Relaxed structures: P63mc ZnO(10-10) on Pmn21 Cu2CdSiS4(110)

4 cells of ZnO(10-10) on 1 of Cu2CdSiS4(110), with [1-210] along [001]; the film is strained by −3.7% and −4.6% in the plane and +4.9% along its normal. The learned potential PET-MAD placed the film on the substrate, for up to three pairs of terminations. DFT then relaxed up to 6 Å on each side of the interface, with the rest of the substrate held and the rest of the film rigid, and the same atoms of each slab alone.

The interface (10 Cd, 20 Cu, 64 O, 40 S, 10 Si and 64 Zn atoms), relaxed in r2SCAN+rVV10:
208
Lattice="6.2235 0 0 0 9.9296 0 0 0 60.48" pbc="T T F"
S 3.618 6.314 6.878
S 0.896 8.89 7.371
Cd 5.972 6.706 7.51
Cu 3 8.234 7.837
S 3.854 3.045 7.988
Si 3.15 4.959 8.47
S 0.994 4.838 8.589
Cu 5.929 3.002 8.678
S 4.173 9.624 9.103
Si 0.084 9.465 9.25
S 0.939 1.444 9.641
Cu 3.241 1.719 9.711
S 3.93 5.658 10.375
Cu 6.219 5.879 10.386
Cd 3.143 8.039 10.85
S 0.591 8.066 10.814
Cd 0.011 2.332 11.84
S 3.712 2.282 11.866
Cu 3.109 4.461 12.168
S 0.84 4.693 12.221
Cu 6.221 8.81 12.895
S 3.952 8.902 13.115
Si 3.154 0.931 13.43
S 1.022 0.811 13.571
S 4.133 5.447 13.96
Si 0.042 5.327 14.101
S 0.84 7.286 14.416
Cu 3.109 7.378 14.637
S 3.952 1.565 15.31
Cu 6.221 1.798 15.363
Cd 3.13 3.945 15.735
S 0.595 3.991 15.68
Cd 0.018 8.098 16.693
S 3.707 8.053 16.747
Cu 3.109 0.317 17.064
S 0.84 0.549 17.118
Cu 6.221 4.666 17.791
S 3.952 4.758 18.012
Si 3.154 6.716 18.326
S 1.022 6.597 18.468
S 4.133 1.303 18.857
Si 0.042 1.183 18.998
S 0.84 3.142 19.313
Cu 3.109 3.233 19.533
S 3.952 7.35 20.206
Cu 6.221 7.583 20.26
Cd 3.13 9.73 20.631
S 0.595 9.776 20.577
S 3.707 3.908 21.644
Cd 0.018 3.954 21.59
Cu 3.109 6.102 21.961
S 0.84 6.334 22.015
Cu 6.221 0.522 22.688
S 3.952 0.613 22.908
Si 3.154 2.572 23.223
S 1.022 2.452 23.364
S 4.133 7.088 23.753
Si 0.042 6.968 23.894
S 0.84 8.927 24.209
Cu 3.109 9.019 24.43
S 3.952 3.206 25.103
Cu 6.221 3.439 25.157
Cd 3.099 5.558 25.493
S 0.576 5.657 25.493
Cd 0.043 9.678 26.509
S 3.72 9.666 26.562
S 0.852 2.158 26.834
Cu 3.137 1.987 26.924
Cu 6.212 6.407 27.592
S 3.929 6.237 27.788
Si 3.21 8.199 28.051
S 1.079 8.293 28.403
Si 0.123 3.041 28.636
S 4.164 3.024 28.713
S 0.86 4.919 29.073
Cu 3.071 4.839 29.623
S 4.23 8.721 29.85
Cd 3.211 1.102 29.995
S 0.712 1.78 30.237
Cu 0.279 9.385 30.186
O 3.318 4.897 31.771
Zn 0.282 3.393 31.943
Zn 3.339 8.338 32.003
O 3.299 0.399 32.125
O 0.215 5.308 32.125
Zn 0.222 7.642 32.198
O 0.235 9.614 32.168
Zn 3.341 3.061 32.291
Zn 5.001 0.606 33.028
O 5.029 2.587 33.019
Zn 1.916 5.521 32.989
Zn 4.736 5.528 32.974
O 1.947 7.496 33.028
Zn 1.644 0.629 33.096
O 1.694 2.607 33.127
O 4.742 7.496 33.068
O 4.898 0.092 34.918
Zn 4.925 3.082 34.924
O 4.869 5.037 34.892
O 1.803 5.078 34.912
Zn 1.802 8.029 34.913
Zn 4.885 8.057 34.924
O 1.777 0.06 34.952
Zn 1.778 3.123 34.996
Zn 0.212 5.564 35.943
Zn 0.222 0.584 35.983
Zn 3.341 0.597 35.968
O 0.226 2.553 36.003
O 3.361 2.563 35.98
Zn 3.35 5.572 35.981
O 0.229 7.529 35.967
O 3.345 7.533 35.997
O 0.227 0.084 37.847
O 3.338 0.084 37.847
O 0.227 5.049 37.847
O 3.338 5.049 37.847
Zn 0.226 3.081 37.857
Zn 3.338 3.081 37.857
Zn 0.226 8.046 37.857
Zn 3.338 8.046 37.857
Zn 1.783 0.599 38.908
Zn 4.894 0.599 38.908
O 1.782 2.567 38.917
O 4.894 2.567 38.917
Zn 1.783 5.564 38.908
Zn 4.894 5.564 38.908
O 1.782 7.532 38.917
O 4.894 7.532 38.917
O 1.783 0.084 40.783
O 4.894 0.084 40.783
Zn 1.782 3.081 40.792
Zn 4.894 3.081 40.792
O 1.783 5.049 40.783
O 4.894 5.049 40.783
Zn 1.782 8.046 40.792
Zn 4.894 8.046 40.792
Zn 0.227 0.599 41.843
Zn 3.338 0.599 41.843
Zn 0.227 5.564 41.843
Zn 3.338 5.564 41.843
O 0.226 2.567 41.853
O 3.338 2.567 41.853
O 0.226 7.532 41.853
O 3.338 7.532 41.853
O 0.227 0.084 43.718
O 3.338 0.084 43.718
Zn 0.226 3.081 43.728
Zn 3.338 3.081 43.728
O 0.227 5.049 43.718
O 3.338 5.049 43.718
Zn 0.226 8.046 43.728
Zn 3.338 8.046 43.728
Zn 1.783 0.599 44.779
Zn 4.894 0.599 44.779
O 1.782 2.567 44.788
O 4.894 2.567 44.788
Zn 1.783 5.564 44.779
Zn 4.894 5.564 44.779
O 1.782 7.532 44.788
O 4.894 7.532 44.788
O 1.783 0.084 46.654
O 4.894 0.084 46.654
Zn 1.782 3.081 46.663
Zn 4.894 3.081 46.663
O 1.783 5.049 46.654
O 4.894 5.049 46.654
Zn 1.782 8.046 46.663
Zn 4.894 8.046 46.663
Zn 0.227 0.599 47.714
Zn 3.338 0.599 47.714
O 0.226 2.567 47.724
O 3.338 2.567 47.724
Zn 0.227 5.564 47.714
Zn 3.338 5.564 47.714
O 0.226 7.532 47.724
O 3.338 7.532 47.724
O 0.226 0.07 49.573
O 3.338 0.07 49.573
Zn 0.227 3.066 49.613
Zn 3.338 3.066 49.613
O 0.226 5.035 49.573
O 3.338 5.035 49.573
Zn 0.227 8.031 49.613
Zn 3.338 8.031 49.613
Zn 1.782 0.614 50.594
Zn 4.894 0.614 50.594
Zn 1.782 5.579 50.594
Zn 4.894 5.579 50.594
O 1.782 2.568 50.674
O 4.894 2.568 50.674
O 1.782 7.533 50.674
O 4.894 7.533 50.674
O 1.781 0.069 52.481
O 4.892 0.069 52.481
O 1.781 5.034 52.481
O 4.892 5.034 52.481
Zn 1.781 3.09 52.617
Zn 4.893 3.09 52.617
Zn 1.781 8.055 52.617
Zn 4.893 8.055 52.617
Zn 0.225 0.801 53.287
Zn 3.336 0.801 53.287
Zn 0.225 5.765 53.287
Zn 3.336 5.765 53.287
O 0.225 2.61 53.61
O 3.337 2.61 53.61
O 0.225 7.575 53.61
O 3.337 7.575 53.61

The strained slab of P63mc ZnO(10-10) alone (64 O and 64 Zn atoms), relaxed in r2SCAN+rVV10:
128
Lattice="6.2235 0 0 0 9.9296 0 0 0 35.84" pbc="T T F"
O 0.217 0.104 7.096
O 3.329 0.104 7.096
O 0.217 5.069 7.096
O 3.329 5.069 7.096
Zn 0.217 3.26 7.418
Zn 3.328 3.26 7.418
Zn 0.217 8.224 7.418
Zn 3.328 8.224 7.418
Zn 1.773 0.584 8.089
Zn 4.885 0.584 8.089
Zn 1.773 5.549 8.089
Zn 4.885 5.549 8.089
O 1.773 2.528 8.224
O 4.885 2.528 8.224
O 1.773 7.493 8.224
O 4.885 7.493 8.224
O 1.774 0.062 10.032
O 4.886 0.062 10.032
O 1.774 5.027 10.032
O 4.886 5.027 10.032
Zn 1.773 3.073 10.112
Zn 4.885 3.073 10.112
Zn 1.773 8.038 10.112
Zn 4.885 8.038 10.112
Zn 0.219 0.561 11.093
Zn 3.33 0.561 11.093
O 0.218 2.529 11.133
O 3.329 2.529 11.133
Zn 0.219 5.525 11.093
Zn 3.33 5.525 11.093
O 0.218 7.494 11.133
O 3.329 7.494 11.133
O 0.219 0.061 12.982
O 3.33 0.061 12.982
Zn 0.218 3.058 12.991
Zn 3.33 3.058 12.991
O 0.219 5.026 12.982
O 3.33 5.026 12.982
Zn 0.218 8.023 12.991
Zn 3.33 8.023 12.991
Zn 1.774 0.577 14.042
Zn 4.886 0.577 14.042
Zn 1.774 5.541 14.042
Zn 4.886 5.541 14.042
O 1.774 2.545 14.052
O 4.886 2.545 14.052
O 1.774 7.509 14.052
O 4.886 7.509 14.052
O 1.774 0.061 15.917
O 4.886 0.061 15.917
Zn 1.774 3.058 15.927
Zn 4.886 3.058 15.927
O 1.774 5.026 15.917
O 4.886 5.026 15.917
Zn 1.774 8.023 15.927
Zn 4.886 8.023 15.927
Zn 0.218 0.577 16.977
Zn 3.33 0.577 16.977
O 0.218 2.545 16.987
O 3.33 2.545 16.987
Zn 0.218 5.541 16.977
Zn 3.33 5.541 16.977
O 0.218 7.509 16.987
O 3.33 7.509 16.987
O 0.219 0.061 18.853
O 3.33 0.061 18.853
Zn 0.218 3.058 18.862
Zn 3.33 3.058 18.862
O 0.219 5.026 18.853
O 3.33 5.026 18.853
Zn 0.218 8.023 18.862
Zn 3.33 8.023 18.862
Zn 1.774 0.577 19.913
Zn 4.886 0.577 19.913
O 1.774 2.545 19.923
O 4.886 2.545 19.923
Zn 1.774 5.541 19.913
Zn 4.886 5.541 19.913
O 1.774 7.509 19.923
O 4.886 7.509 19.923
O 1.774 0.061 21.788
O 4.886 0.061 21.788
Zn 1.774 3.058 21.798
Zn 4.886 3.058 21.798
O 1.774 5.026 21.788
O 4.886 5.026 21.788
Zn 1.774 8.023 21.798
Zn 4.886 8.023 21.798
Zn 0.218 0.577 22.848
Zn 3.33 0.577 22.848
Zn 0.218 5.541 22.848
Zn 3.33 5.541 22.848
O 0.218 2.545 22.858
O 3.33 2.545 22.858
O 0.218 7.509 22.858
O 3.33 7.509 22.858
O 0.218 0.048 24.707
O 3.33 0.048 24.707
Zn 0.218 3.044 24.747
Zn 3.33 3.044 24.747
O 0.218 5.013 24.707
O 3.33 5.013 24.707
Zn 0.218 8.009 24.747
Zn 3.33 8.009 24.747
Zn 1.774 0.592 25.728
Zn 4.886 0.592 25.728
Zn 1.774 5.557 25.728
Zn 4.886 5.557 25.728
O 1.774 2.546 25.808
O 4.886 2.546 25.808
O 1.774 7.511 25.808
O 4.886 7.511 25.808
O 1.773 0.047 27.615
O 4.884 0.047 27.615
O 1.773 5.011 27.615
O 4.884 5.011 27.615
Zn 1.773 3.068 27.751
Zn 4.885 3.068 27.751
Zn 1.773 8.033 27.751
Zn 4.885 8.033 27.751
Zn 0.217 0.778 28.421
Zn 3.328 0.778 28.421
Zn 0.217 5.743 28.421
Zn 3.328 5.743 28.421
O 0.217 2.587 28.744
O 3.329 2.587 28.744
O 0.217 7.552 28.744
O 3.329 7.552 28.744
